Relaxed structures: I4/mmm BaO2(001) on P4/nmm PbBrF(001)

5 cells of BaO2(001) on 4 of PbBrF(001), with [2-10] along [100]; the film is strained by −1.5% and −1.5% in the plane and +1.0% along its normal. The learned potential PET-MAD placed the film on the substrate, for up to three pairs of terminations. DFT then relaxed up to 6 Å on each side of the interface, with the rest of the substrate held and the rest of the film rigid, and the same atoms of each slab alone.

The interface (30 Ba, 24 Br, 24 F, 60 O and 24 Pb atoms), relaxed in r2SCAN+rVV10:
162
Lattice="8.3485 0 0 0 8.3485 0 0 0 56" pbc="T T F"
Br 2.091 0.005 7.028
Br 6.266 0.005 7.028
Br 2.091 4.18 7.028
Br 6.266 4.18 7.028
Pb 4.17 2.081 8.303
Pb 8.344 2.081 8.303
Pb 4.17 6.255 8.303
Pb 8.344 6.255 8.303
F 0.002 0.003 9.768
F 4.177 0.003 9.768
F 2.092 2.089 9.765
F 6.266 2.089 9.765
F 0.002 4.177 9.768
F 4.177 4.177 9.768
F 2.092 6.263 9.765
F 6.266 6.263 9.765
Pb 2.087 0.002 11.224
Pb 6.261 0.002 11.224
Pb 2.087 4.176 11.224
Pb 6.261 4.176 11.224
Br 0 2.087 12.436
Br 4.174 2.087 12.436
Br 0 6.261 12.436
Br 4.174 6.261 12.436
Br 2.087 0 14.696
Br 6.261 0 14.696
Br 2.087 4.174 14.696
Br 6.261 4.174 14.696
Pb 0 2.087 15.888
Pb 4.174 2.087 15.888
Pb 0 6.261 15.888
Pb 4.174 6.261 15.888
F 0 0 17.341
F 4.174 0 17.341
F 2.087 2.087 17.341
F 6.261 2.087 17.341
F 0 4.174 17.341
F 4.174 4.174 17.341
F 2.087 6.261 17.341
F 6.261 6.261 17.341
Pb 2.087 0 18.793
Pb 6.261 0 18.793
Pb 2.087 4.174 18.793
Pb 6.261 4.174 18.793
Br 0 2.087 19.985
Br 4.174 2.087 19.985
Br 0 6.261 19.985
Br 4.174 6.261 19.985
Br 2.087 0 22.245
Br 6.261 0 22.245
Br 2.087 4.174 22.245
Br 6.261 4.174 22.245
Pb 0.001 2.08 23.442
Pb 4.166 2.083 23.448
Pb 0.003 6.266 23.441
Pb 4.168 6.268 23.445
F 4.178 0.011 24.887
F 2.071 2.095 24.887
F 6.25 2.101 24.897
F 4.184 4.188 24.896
F 8.336 4.164 24.898
F 2.095 6.257 24.885
F 6.274 6.252 24.9
F 8.341 8.338 24.885
Pb 2.086 4.188 26.33
Pb 6.264 4.164 26.307
Pb 6.265 8.342 26.333
Pb 2.079 0.011 26.368
Br 8.328 2.044 27.572
Br 4.116 2.108 27.551
Br 0.042 6.244 27.573
Br 4.197 6.315 27.554
O 1.969 0.165 30.252
O 5.316 1.837 30.336
O 0.295 3.512 30.323
O 3.637 5.163 30.331
O 6.967 6.843 30.316
Ba 7.822 1.014 31.061
Ba 2.815 2.658 31.065
Ba 6.139 4.342 31.122
Ba 1.118 6.014 31.058
Ba 4.465 7.665 31.06
O 1.973 0.158 31.746
O 5.338 1.82 31.823
O 0.313 3.531 31.811
O 3.612 5.143 31.819
O 6.948 6.868 31.805
O 7.821 1.004 33.744
O 2.803 2.661 33.744
O 6.141 4.343 33.747
O 1.126 6.019 33.744
O 4.463 7.676 33.744
Ba 1.967 0.165 34.48
Ba 5.308 1.832 34.484
Ba 0.301 3.507 34.483
Ba 3.631 5.173 34.484
Ba 6.974 6.85 34.483
O 7.81 1.001 35.225
O 2.801 2.671 35.225
O 6.141 4.34 35.225
O 1.131 6.01 35.225
O 4.471 7.68 35.225
O 1.967 0.167 37.172
O 5.306 1.836 37.172
O 0.297 3.506 37.172
O 3.637 5.176 37.172
O 6.976 6.845 37.172
Ba 7.811 1.002 37.919
Ba 2.802 2.671 37.919
Ba 6.142 4.341 37.919
Ba 1.133 6.011 37.919
Ba 4.472 7.68 37.919
O 1.966 0.166 38.665
O 5.306 1.836 38.665
O 0.297 3.505 38.665
O 3.636 5.175 38.665
O 6.975 6.845 38.665
O 7.811 1.001 40.612
O 2.802 2.671 40.612
O 6.141 4.341 40.612
O 1.132 6.01 40.612
O 4.472 7.68 40.612
Ba 1.967 0.167 41.358
Ba 5.307 1.837 41.358
Ba 0.298 3.506 41.358
Ba 3.637 5.176 41.358
Ba 6.976 6.846 41.358
O 7.81 1.001 42.104
O 2.801 2.671 42.104
O 6.141 4.34 42.104
O 1.131 6.01 42.104
O 4.471 7.68 42.104
O 1.967 0.167 44.051
O 5.306 1.836 44.051
O 0.297 3.506 44.051
O 3.637 5.176 44.051
O 6.976 6.845 44.051
Ba 7.809 0.997 44.785
Ba 2.8 2.667 44.785
Ba 6.139 4.336 44.785
Ba 1.13 6.006 44.785
Ba 4.47 7.676 44.785
O 1.964 0.167 45.531
O 5.303 1.836 45.531
O 0.294 3.506 45.531
O 3.634 5.176 45.531
O 6.973 6.846 45.531
O 7.806 0.993 47.457
O 2.797 2.663 47.457
O 6.136 4.332 47.457
O 1.127 6.002 47.457
O 4.466 7.672 47.457
Ba 1.964 0.154 48.193
Ba 5.303 1.823 48.193
Ba 0.294 3.493 48.193
Ba 3.634 5.163 48.193
Ba 6.973 6.832 48.193
O 7.806 0.99 48.951
O 2.797 2.66 48.951
O 6.136 4.33 48.951
O 1.127 5.999 48.951
O 4.467 7.669 48.951

The strained slab of I4/mmm BaO2(001) alone (30 Ba and 60 O atoms), relaxed in r2SCAN+rVV10:
90
Lattice="8.3485 0 0 0 8.3485 0 0 0 32" pbc="T T F"
O 1.965 0.168 6.673
O 5.304 1.838 6.673
O 0.295 3.507 6.673
O 3.635 5.177 6.673
O 6.974 6.847 6.673
Ba 7.81 1.002 7.444
Ba 2.8 2.672 7.444
Ba 6.14 4.342 7.444
Ba 1.131 6.012 7.444
Ba 4.47 7.681 7.444
O 1.965 0.169 8.163
O 5.304 1.838 8.163
O 0.295 3.508 8.163
O 3.635 5.178 8.163
O 6.974 6.847 8.163
O 7.81 1.008 10.107
O 2.801 2.677 10.107
O 6.14 4.347 10.107
O 1.131 6.017 10.107
O 4.471 7.686 10.107
Ba 1.967 0.172 10.845
Ba 5.306 1.842 10.845
Ba 0.297 3.511 10.845
Ba 3.636 5.181 10.845
Ba 6.976 6.851 10.845
O 7.811 1.008 11.587
O 2.802 2.678 11.587
O 6.141 4.348 11.587
O 1.132 6.017 11.587
O 4.472 7.687 11.587
O 1.968 0.174 13.534
O 5.307 1.844 13.534
O 0.298 3.513 13.534
O 3.637 5.183 13.534
O 6.977 6.853 13.534
Ba 7.812 1.009 14.281
Ba 2.803 2.679 14.281
Ba 6.142 4.348 14.281
Ba 1.133 6.018 14.281
Ba 4.473 7.688 14.281
O 1.967 0.173 15.027
O 5.306 1.843 15.027
O 0.297 3.513 15.027
O 3.637 5.183 15.027
O 6.976 6.852 15.027
O 7.812 1.009 16.974
O 2.803 2.678 16.974
O 6.142 4.348 16.974
O 1.133 6.018 16.974
O 4.472 7.688 16.974
Ba 1.968 0.174 17.72
Ba 5.308 1.844 17.72
Ba 0.298 3.514 17.72
Ba 3.638 5.183 17.72
Ba 6.977 6.853 17.72
O 7.811 1.008 18.466
O 2.802 2.678 18.466
O 6.141 4.348 18.466
O 1.132 6.017 18.466
O 4.472 7.687 18.466
O 1.968 0.174 20.413
O 5.307 1.844 20.413
O 0.298 3.513 20.413
O 3.637 5.183 20.413
O 6.977 6.853 20.413
Ba 7.81 1.004 21.147
Ba 2.801 2.674 21.147
Ba 6.14 4.344 21.147
Ba 1.131 6.013 21.147
Ba 4.47 7.683 21.147
O 1.965 0.174 21.893
O 5.304 1.844 21.893
O 0.295 3.514 21.893
O 3.634 5.183 21.893
O 6.974 6.853 21.893
O 7.807 1 23.819
O 2.798 2.67 23.819
O 6.137 4.34 23.819
O 1.128 6.009 23.819
O 4.467 7.679 23.819
Ba 1.965 0.161 24.555
Ba 5.304 1.831 24.555
Ba 0.295 3.5 24.555
Ba 3.635 5.17 24.555
Ba 6.974 6.84 24.555
O 7.807 0.998 25.313
O 2.798 2.667 25.313
O 6.137 4.337 25.313
O 1.128 6.007 25.313
O 4.468 7.676 25.313
